Relaxed crystal structures

PbPr2Si2S8 (Cc), relaxed in r2SCAN:
{"group": "Cc", "cell": {"a": 15.534, "b": 9.149, "c": 10.251, "beta": 118.94}, "sites": [["Pb", "4a", 0, 0.0817, 0], ["Pr", "4a", 0.1643, 0.4402, 0.4885], ["Pr", "4a", 0.3193, 0.0969, -0.0077], ["Si", "4a", 0.0739, 0.2654, 0.7221], ["Si", "4a", 0.2518, 0.2377, 0.2627], ["S", "4a", 0.0921, 0.056, 0.8201], ["S", "4a", 0.1085, 0.3261, 0.1764], ["S", "4a", 0.2193, 0.3485, 0.7982], ["S", "4a", 0.2501, 0.0187, 0.1945], ["S", "4a", 0.3207, 0.2398, 0.4996], ["S", "4a", 0.3265, 0.3671, 0.1759], ["S", "4a", 0.4942, 0.0949, 0.2889], ["S", "4a", 0.4981, 0.2364, 0.9848]]}

PbPr2Si2Se8 (Cc), relaxed in r2SCAN:
{"group": "Cc", "cell": {"a": 16.194, "b": 9.517, "c": 10.685, "beta": 118.83}, "sites": [["Pb", "4a", 0, 0.0802, 0], ["Pr", "4a", 0.1646, 0.4414, 0.4852], ["Pr", "4a", 0.3197, 0.0979, -0.0085], ["Si", "4a", 0.0742, 0.2657, 0.7197], ["Si", "4a", 0.2534, 0.2373, 0.2617], ["Se", "4a", 0.0934, 0.0505, 0.8218], ["Se", "4a", 0.1062, 0.3278, 0.1717], ["Se", "4a", 0.2232, 0.3514, 0.7969], ["Se", "4a", 0.2517, 0.0114, 0.1931], ["Se", "4a", 0.3238, 0.2409, 0.5047], ["Se", "4a", 0.3305, 0.3711, 0.1737], ["Se", "4a", 0.4917, 0.0907, 0.2872], ["Se", "4a", 0.4965, 0.2374, 0.9764]]}

Pr2SnSi2S8 (Cc), relaxed in r2SCAN:
{"group": "Cc", "cell": {"a": 15.244, "b": 9.237, "c": 10.367, "beta": 119.05}, "sites": [["Sn", "4a", 0, 0.0709, 0], ["Pr", "4a", 0.1413, 0.4385, 0.4522], ["Pr", "4a", 0.2899, 0.0987, -0.0485], ["Si", "4a", 0.0472, 0.277, 0.6862], ["Si", "4a", 0.226, 0.2391, 0.2252], ["S", "4a", 0.0652, 0.0704, 0.7881], ["S", "4a", 0.0786, 0.3226, 0.1399], ["S", "4a", 0.1961, 0.3553, 0.7604], ["S", "4a", 0.2136, 0.0194, 0.1496], ["S", "4a", 0.2949, 0.2336, 0.4584], ["S", "4a", 0.2991, 0.3601, 0.1328], ["S", "4a", 0.4654, 0.0836, 0.249], ["S", "4a", 0.4737, 0.2324, 0.9522]]}

Pr2SnSi2Se8 (Cc), relaxed in r2SCAN:
{"group": "Cc", "cell": {"a": 16.163, "b": 9.469, "c": 10.674, "beta": 118.66}, "sites": [["Sn", "4a", 0, 0.0849, 0], ["Pr", "4a", 0.1645, 0.4414, 0.5013], ["Pr", "4a", 0.3195, 0.0978, 0.0076], ["Si", "4a", 0.074, 0.2656, 0.7347], ["Si", "4a", 0.2525, 0.2363, 0.2771], ["Se", "4a", 0.0939, 0.0502, 0.8396], ["Se", "4a", 0.1045, 0.3258, 0.1801], ["Se", "4a", 0.223, 0.3531, 0.814], ["Se", "4a", 0.2511, 0.0093, 0.2091], ["Se", "4a", 0.321, 0.2393, 0.5191], ["Se", "4a", 0.3321, 0.3717, 0.1922], ["Se", "4a", 0.4911, 0.0897, 0.3015], ["Se", "4a", 0.4976, 0.2399, 0.9919]]}

PbPr2Ge2S8 (Cc), relaxed in r2SCAN:
{"group": "Cc", "cell": {"a": 15.579, "b": 9.173, "c": 10.32, "beta": 118.68}, "sites": [["Pb", "4a", 0, 0.0815, 0], ["Pr", "4a", 0.1659, 0.4404, 0.4886], ["Pr", "4a", 0.322, 0.0972, -0.0063], ["Ge", "4a", 0.0759, 0.2638, 0.7236], ["Ge", "4a", 0.254, 0.2367, 0.263], ["S", "4a", 0.0965, 0.0478, 0.8275], ["S", "4a", 0.1059, 0.3294, 0.1729], ["S", "4a", 0.226, 0.3527, 0.8011], ["S", "4a", 0.2534, 0.0088, 0.1948], ["S", "4a", 0.3241, 0.2402, 0.507], ["S", "4a", 0.3314, 0.3708, 0.1723], ["S", "4a", 0.4927, 0.0903, 0.2914], ["S", "4a", 0.4982, 0.2365, 0.979]]}

KPrSiS4 (P21), relaxed in r2SCAN:
{"group": "P2_1", "cell": {"a": 6.577, "b": 6.69, "c": 8.678, "beta": 107.26}, "sites": [["K", "2a", 0.2754, 0.25, 0.0671], ["Pr", "2a", 0.2289, 0.267, 0.5508], ["Si", "2a", 0.2178, 0.7383, 0.3164], ["S", "2a", 0.0249, -0.0003, 0.2845], ["S", "2a", 0.9884, 0.5043, 0.2691], ["S", "2a", 0.4009, 0.7, 0.5624], ["S", "2a", 0.4121, 0.7377, 0.1636]]}

SrPr2Si2S8 (Cc), relaxed in r2SCAN:
{"group": "Cc", "cell": {"a": 15.601, "b": 9.161, "c": 10.295, "beta": 119.45}, "sites": [["Sr", "4a", 0, 0.0798, 0], ["Pr", "4a", 0.1665, 0.4393, 0.4887], ["Pr", "4a", 0.3222, 0.0957, -0.0073], ["Si", "4a", 0.0777, 0.2608, 0.7223], ["Si", "4a", 0.2549, 0.2415, 0.2644], ["S", "4a", 0.0945, 0.0512, 0.8148], ["S", "4a", 0.1131, 0.33, 0.1841], ["S", "4a", 0.2229, 0.3438, 0.7976], ["S", "4a", 0.255, 0.0231, 0.1963], ["S", "4a", 0.3275, 0.2443, 0.5024], ["S", "4a", 0.3284, 0.37, 0.1761], ["S", "4a", 0.4988, 0.1012, 0.2913], ["S", "4a", 0.4991, 0.2372, 0.984]]}

LiPrS2 (R-3m), relaxed in r2SCAN:
{"group": "R-3m", "cell": {"a": 4.095, "c": 18.712}, "sites": [["Li", "3a", 0, 0, 0], ["Pr", "3b", 0, 0, 0.5], ["S", "6c", 0, 0, 0.2526]]}
